Relaxed structures: CuGa2AsSe2

In CuGa2AsSe2, every As atom was replaced by P or Sb. Each began in the structure of CuGa2AsSe2, and the atoms and the lattice relaxed within its symmetry.

CuGa2AsSe2 (I-4m2), relaxed in PBEsol (VASP):
{"group": "I-4m2", "cell": {"a": 3.96, "c": 16.802}, "sites": [["As", "2c", 0, 0.5, 0.25], ["Cu", "2a", 0, 0, 0], ["Ga", "4e", 0, 0, 0.3344], ["Se", "4f", 0, 0.5, 0.5786]]}

CuGa2AsSe2 (I-4m2), relaxed in MS2 (GPAW):
{"group": "I-4m2", "cell": {"a": 3.971, "c": 16.904}, "sites": [["As", "2c", 0, 0.5, 0.25], ["Cu", "2a", 0, 0, 0], ["Ga", "4e", 0, 0, 0.3343], ["Se", "4f", 0, 0.5, 0.5792]]}

CuGa2SbSe2 (I-4m2), relaxed in PBEsol (VASP):
{"group": "I-4m2", "cell": {"a": 4.106, "c": 17.003}, "sites": [["Cu", "2a", 0, 0, 0], ["Ga", "4e", 0, 0, 0.3432], ["Sb", "2c", 0, 0.5, 0.25], ["Se", "4f", 0, 0.5, 0.5731]]}

CuGa2SbSe2 (I-4m2), relaxed in MS2 (GPAW):
{"group": "I-4m2", "cell": {"a": 4.109, "c": 17.088}, "sites": [["Cu", "2a", 0, 0, 0], ["Ga", "4e", 0, 0, 0.3425], ["Sb", "2c", 0, 0.5, 0.25], ["Se", "4f", 0, 0.5, 0.5741]]}

CuGa2PSe2 (I-4m2), held on the lattice of CuGa2AsSe2, relaxed in r2SCAN (VASP):
{"group": "I-4m2", "cell": {"a": 3.966, "c": 16.919}, "sites": [["Cu", "2a", 0, 0, 0], ["Ga", "4e", 0, 0, 0.3296], ["P", "2c", 0, 0.5, 0.25], ["Se", "4f", 0, 0.5, 0.583]]}

CuGa2PSe2 (I-4m2), held on the lattice of CuGa2AsSe2, relaxed in PBEsol (VASP):
{"group": "I-4m2", "cell": {"a": 3.96, "c": 16.802}, "sites": [["Cu", "2a", 0, 0, 0], ["Ga", "4e", 0, 0, 0.33], ["P", "2c", 0, 0.5, 0.25], ["Se", "4f", 0, 0.5, 0.5814]]}
